Relaxed surfaces of Mg2Hf3O8 (P63mc)

Miller indices refer to the conventional cell with roughly a = 6.2 Å, c = 9.7 Å. A slab's termination, or an adsorbate's site, needn't be the most stable one. Unless it was free, the lattice is the bulk crystal's, which may come from another functional.

A (0001) slab (12 Hf, 8 Mg and 32 O atoms), relaxed in r2SCAN with the first 26 atoms held:
52
Lattice="6.3139 0 0 -3.1569 5.468 0 0 0 32.4769" pbc="T T F"
Mg 3.157 1.823 12.161
O -1.402 2.836 12.463
O 1.402 2.836 12.463
O 0 5.265 12.463
O 0 0 12.651
Hf 0 1.796 13.666
Hf -1.602 4.57 13.666
Hf 1.602 4.57 13.666
O 1.608 0.928 14.587
O 4.706 0.928 14.587
O 3.157 3.611 14.587
O 0 3.645 14.776
Mg 3.157 1.823 15.654
Mg 0 3.645 16.823
O 3.157 0.203 17.124
O 1.755 2.632 17.124
O 4.559 2.632 17.124
O 0 0 17.313
Hf 1.555 0.898 18.328
Hf 4.759 0.898 18.328
Hf 3.157 3.672 18.328
O 0 1.857 19.248
O -1.549 4.54 19.248
O 1.549 4.54 19.248
O 3.157 1.823 19.438
Mg 0 3.645 20.315
O 3.157 0.128 7.887
O 1.69 2.67 7.887
O 4.624 2.67 7.887
O 0 0 7.968
Mg 0 3.645 8.166
Hf 1.578 0.911 8.918
Hf 4.736 0.911 8.918
Hf 3.157 3.646 8.918
O 0 1.894 9.912
O -1.517 4.521 9.912
O 1.517 4.521 9.912
O 3.157 1.823 10.123
Mg 0 3.645 10.983
Mg 3.157 1.823 21.384
O -1.44 2.814 21.897
O 1.44 2.814 21.897
O 0 5.308 21.897
O 0 0 22.096
Hf 0 1.816 23.085
Hf -1.584 4.56 23.085
Hf 1.584 4.56 23.085
O 1.57 0.906 24.098
O 4.744 0.906 24.098
O 0 3.645 24.098
O 3.157 3.655 24.098
Mg 3.157 1.823 24.693
